Relaxed structures from a DFT study of gaseous InH2Et; name: ethyldihydridoindium

They can include metastable forms and fragments. An ion may have rearranged or come apart. Learned potentials proposed many of the starting structures.

The neutral form of InH2Et (2 C, 7 H and 1 In atoms, singlet), relaxed in ωB97X-D3(BJ):
10
pbc="F F F"
In 0.362 -0.252 -1.732
H 1.403 0.372 -2.96
H -0.739 -1.525 -2.126
C -0.581 -0.147 1.231
C 0.414 0.518 0.277
H -0.401 -1.222 1.314
H -1.612 -0.025 0.886
H -0.523 0.273 2.241
H 0.237 1.598 0.222
H 1.439 0.41 0.647

The cation of InH2Et (2 C, 7 H and 1 In atoms, charge +1, doublet), relaxed in ωB97X-D3(BJ):
10
pbc="F F F"
In -1.462 -0.766 0.996
H -2.421 0.594 1.114
H -0.971 -2.36 0.96
C 0.545 0.317 -1.043
C 0.711 0.329 0.435
H -0.295 0.924 -1.39
H 0.498 -0.69 -1.465
H 1.447 0.781 -1.478
H 0.567 1.264 0.974
H 1.382 -0.393 0.896

The anion of InH2Et (2 C, 7 H and 1 In atoms, charge -1, doublet), relaxed in ωB97X-D3(BJ):
10
pbc="F F F"
In -0.806 -1.434 1.01
H -0.182 -0.933 2.615
H 0.199 -2.758 0.334
C 0.712 0.828 -0.538
C -0.72 0.309 -0.372
H 1.369 0.044 -0.932
H 1.132 1.132 0.427
H 0.794 1.693 -1.216
H -1.13 0.014 -1.345
H -1.368 1.104 0.016
